Relaxed structures: Re(0001) on MgCO3(10−14) (calcite structure)

The metal film is strained to fit the substrate, and the learned potential PET-MAD placed it. DFT then relaxed the substrate's upper half and the film's two nearest planes, with the rest of the film rigid.

The interface (16 C, 16 Mg, 48 O and 40 Re atoms), relaxed in r2SCAN+rVV10:
120
Lattice="-2.4803 3.9045 0 -12.2928 -7.8089 0 0 0 29.5064" pbc="T T F"
O -11.227 -3.544 5.5
O -7.388 -2.798 5.5
O -5.081 0.361 5.5
O -1.242 1.107 5.5
O -9.466 -4.767 6.12
O -13.892 -4.589 6.12
O -3.32 -0.862 6.12
O -7.746 -0.684 6.12
C -13.202 -5.692 6.169
C -10.171 -3.673 6.169
C -7.056 -1.788 6.169
C -4.025 0.232 6.169
Mg -7.371 -4.64 6.333
Mg -12.888 -2.746 6.333
Mg -1.225 -0.736 6.333
Mg -6.741 1.158 6.333
O -12.153 -5.728 6.952
O -9.758 -2.708 6.953
O -6.007 -1.824 6.952
O -3.612 1.197 6.953
O -7.448 -3.957 8.246
O -12.302 -3.108 8.247
O -1.302 -0.053 8.246
O -6.155 0.797 8.247
Mg -12.25 -5.058 8.938
Mg -9.191 -3.082 8.938
Mg -6.103 -1.153 8.938
Mg -3.045 0.823 8.938
O -10.156 -4.935 8.958
C -6.398 -4.06 8.981
C -11.948 -2.114 8.982
O -8.191 -1.239 8.958
O -4.01 -1.031 8.958
C -0.252 -0.156 8.981
C -5.802 1.791 8.982
O -2.045 2.665 8.958
O -12.191 -6.983 9.723
O -6.044 -3.079 9.723
O -10.909 -2.211 9.723
O -4.763 1.694 9.723
O -12.328 -4.319 10.926
O -6.196 -0.44 10.926
O -2.43 0.441 10.901
O -8.571 -3.44 10.956
C -2.083 1.425 11.649
Mg -4.858 2.39 11.647
O -2.771 2.509 11.645
Mg -11.601 -7.359 11.666
O -10.612 -5.504 11.7
Mg -8.534 -5.394 11.707
C -11.304 -4.421 11.692
Mg -5.447 -3.458 11.715
C -8.229 -2.466 11.72
O -4.478 -1.634 11.698
O -8.93 -1.386 11.743
C -5.157 -0.541 11.675
O -4.793 0.445 12.408
O -1.047 1.326 12.402
O -10.97 -3.44 12.456
O -7.19 -2.562 12.47
O -13.552 -3.846 13.628
O -2.478 -0.853 13.57
O -8.669 -4.693 13.715
O -7.314 0.111 13.699
C -1.433 -0.897 14.325
Mg -13.422 -5.777 14.36
O -11.35 -5.692 14.446
Mg -10.378 -3.781 14.436
C -13.171 -2.89 14.4
Mg -7.24 -1.796 14.442
Mg -4.099 0.077 14.35
O -3.184 1.949 14.354
C -7.621 -4.718 14.467
C -6.863 1.061 14.456
O -9.416 -1.901 14.573
O -5.083 -1.765 14.61
O -5.747 0.921 15.044
O -7.264 -3.659 15.086
O -12.124 -3.054 15.118
O -1.152 0.109 15.054
Re -12.292 -3.551 17.395
Re -7.347 -3.256 17.378
Re -4.936 -1.625 17.434
Re -2.437 -0.022 17.436
Re -5.004 1.116 17.399
Re -2.507 2.697 17.44
Re -12.294 -6.292 17.497
Re -9.817 -4.784 17.483
Re -9.806 -2.054 17.463
Re -7.387 -0.478 17.497
Re -10.682 -6.149 19.53
Re -13.165 -4.954 19.503
Re -8.203 -4.567 19.52
Re -10.704 -3.411 19.503
Re -5.776 -3 19.518
Re -8.228 -1.852 19.514
Re -3.307 -1.442 19.498
Re -5.76 -0.267 19.505
Re -0.86 0.113 19.53
Re -3.336 1.282 19.486
Re -12.255 -6.378 21.763
Re -9.796 -4.816 21.763
Re -12.266 -3.645 21.763
Re -7.338 -3.254 21.763
Re -9.807 -2.083 21.763
Re -4.879 -1.692 21.763
Re -7.349 -0.521 21.763
Re -2.421 -0.131 21.763
Re -4.89 1.041 21.763
Re -2.432 2.603 21.763
Re -10.612 -6.248 23.988
Re -13.082 -5.076 23.988
Re -8.154 -4.686 23.988
Re -10.623 -3.514 23.988
Re -5.695 -3.124 23.988
Re -8.165 -1.953 23.988
Re -3.237 -1.562 23.988
Re -5.706 -0.391 23.988
Re -0.778 0 23.988
Re -3.247 1.171 23.988

The substrate's slab alone (16 C, 16 Mg and 48 O atoms), relaxed in r2SCAN+rVV10:
80
Lattice="-2.4803 3.9045 0 -12.2928 -7.8089 0 0 0 29.5064" pbc="T T F"
O -11.227 -3.544 5.5
O -7.388 -2.798 5.5
O -5.081 0.361 5.5
O -1.242 1.107 5.5
O -9.466 -4.767 6.12
O -13.892 -4.589 6.12
O -3.32 -0.862 6.12
O -7.746 -0.684 6.12
C -13.202 -5.692 6.169
C -10.171 -3.673 6.169
C -7.056 -1.788 6.169
C -4.025 0.232 6.169
Mg -7.371 -4.64 6.333
Mg -12.888 -2.746 6.333
Mg -1.225 -0.736 6.333
Mg -6.741 1.158 6.333
O -12.153 -5.728 6.952
O -9.758 -2.708 6.953
O -6.007 -1.824 6.952
O -3.612 1.197 6.953
O -7.448 -3.957 8.246
O -12.302 -3.108 8.247
O -1.302 -0.053 8.246
O -6.155 0.797 8.247
Mg -12.25 -5.058 8.938
Mg -9.191 -3.082 8.938
Mg -6.103 -1.153 8.938
Mg -3.045 0.823 8.938
O -10.156 -4.935 8.958
C -6.398 -4.06 8.981
C -11.948 -2.114 8.982
O -8.191 -1.239 8.958
O -4.01 -1.031 8.958
C -0.252 -0.156 8.981
C -5.802 1.791 8.982
O -2.045 2.665 8.958
O -12.191 -6.983 9.723
O -6.044 -3.079 9.723
O -10.909 -2.211 9.723
O -4.763 1.694 9.723
O -12.331 -4.344 10.908
O -8.58 -3.459 10.908
O -6.184 -0.439 10.908
O -2.433 0.446 10.908
O -10.607 -5.517 11.691
Mg -8.515 -5.389 11.707
C -11.297 -4.436 11.659
Mg -14.05 -3.466 11.707
C -8.224 -2.485 11.659
O -4.46 -1.613 11.691
Mg -2.369 -1.484 11.707
O -8.909 -1.4 11.691
C -5.151 -0.531 11.659
Mg -7.904 0.439 11.707
C -2.077 1.42 11.659
O -2.763 2.505 11.691
O -10.951 -3.441 12.395
O -7.176 -2.595 12.395
O -4.805 0.464 12.395
O -1.03 1.31 12.395
O -8.616 -4.723 13.69
O -13.49 -3.84 13.69
O -2.47 -0.818 13.69
O -7.344 0.065 13.69
Mg -13.399 -5.814 14.308
Mg -10.364 -3.801 14.308
Mg -7.253 -1.909 14.308
Mg -4.218 0.103 14.308
O -11.305 -5.687 14.523
C -7.568 -4.76 14.474
C -13.079 -2.876 14.474
O -9.359 -1.959 14.523
O -5.158 -1.782 14.523
C -1.422 -0.855 14.474
C -6.932 1.029 14.474
O -3.212 1.945 14.523
O -7.236 -3.751 15.145
O -12.024 -3.004 15.144
O -1.09 0.154 15.145
O -5.878 0.901 15.144

The strained film alone (40 Re atoms), relaxed in r2SCAN+rVV10:
40
Lattice="-2.4803 3.9045 0 -12.2928 -7.8089 0 0 0 29.5064" pbc="T T F"
Re -13.129 -5.678 17.448
Re -10.671 -4.117 17.448
Re -13.14 -2.945 17.448
Re -8.212 -2.555 17.448
Re -10.681 -1.384 17.448
Re -5.753 -0.993 17.448
Re -8.223 0.178 17.448
Re -3.295 0.569 17.448
Re -5.764 1.74 17.448
Re -3.306 3.302 17.448
Re -11.503 -5.521 19.514
Re -13.973 -4.349 19.514
Re -9.045 -3.959 19.514
Re -11.514 -2.788 19.514
Re -6.586 -2.397 19.514
Re -9.056 -1.226 19.514
Re -4.128 -0.835 19.514
Re -6.597 0.336 19.514
Re -1.669 0.726 19.514
Re -4.139 1.898 19.514
Re -13.088 -5.737 21.773
Re -10.629 -4.175 21.773
Re -13.099 -3.004 21.773
Re -8.171 -2.613 21.773
Re -10.64 -1.442 21.773
Re -5.712 -1.051 21.773
Re -8.182 0.12 21.773
Re -3.254 0.51 21.773
Re -5.723 1.682 21.773
Re -3.265 3.244 21.773
Re -11.445 -5.607 23.998
Re -13.915 -4.435 23.998
Re -8.987 -4.045 23.998
Re -11.456 -2.873 23.998
Re -6.528 -2.483 23.998
Re -8.998 -1.312 23.998
Re -4.07 -0.921 23.998
Re -6.539 0.25 23.998
Re -1.611 0.641 23.998
Re -4.08 1.812 23.998
